Relaxed crystal structures

LiCaTl (Pnma), relaxed in r2SCAN:
{"group": "Pnma", "cell": {"a": 7.709, "b": 4.933, "c": 8.091}, "sites": [["Ca", "4c", -0.0059, 0.25, 0.1974], ["Li", "4c", 0.1787, 0.25, 0.5848], ["Tl", "4c", 0.3068, 0.25, 0.9118]]}

LiCaAg (Pnma), relaxed in PBEsol:
{"group": "Pnma", "cell": {"a": 7.426, "b": 4.357, "c": 8.491}, "sites": [["Ca", "4c", 0.0273, 0.25, 0.1835], ["Li", "4c", 0.1403, 0.25, 0.5644], ["Ag", "4c", 0.2694, 0.25, 0.8828]]}

CaMgAg (P-62m), relaxed in r2SCAN:
{"group": "P-62m", "cell": {"a": 7.704, "c": 4.352}, "sites": [["Ca", "3f", 0.588, 0, 0], ["Mg", "3g", 0.2433, 0, 0.5], ["Ag", "2d", "1/3", "2/3", 0.5], ["Ag", "1a", 0, 0, 0]]}

CaAgCd (Pnma), relaxed in r2SCAN:
{"group": "Pnma", "cell": {"a": 7.4, "b": 4.489, "c": 8.727}, "sites": [["Ca", "4c", 0.0357, 0.25, 0.1839], ["Cd", "4c", 0.1485, 0.25, 0.561], ["Ag", "4c", 0.2625, 0.25, 0.8742]]}

CaMgZn (Pnma), relaxed in PBEsol:
{"group": "Pnma", "cell": {"a": 7.472, "b": 4.397, "c": 8.721}, "sites": [["Ca", "4c", 0.0293, 0.25, 0.1763], ["Mg", "4c", 0.1431, 0.25, 0.5571], ["Zn", "4c", 0.2695, 0.25, 0.8696]]}

LiCaMg (Imma), relaxed in PBEsol:
{"group": "Imma", "cell": {"a": 6.046, "b": 6.224, "c": 8.631}, "sites": [["Ca", "4e", 0, 0.25, 0.1257], ["Mg", "4b", 0, 0, 0.5], ["Li", "4d", 0.25, 0.25, 0.75]]}
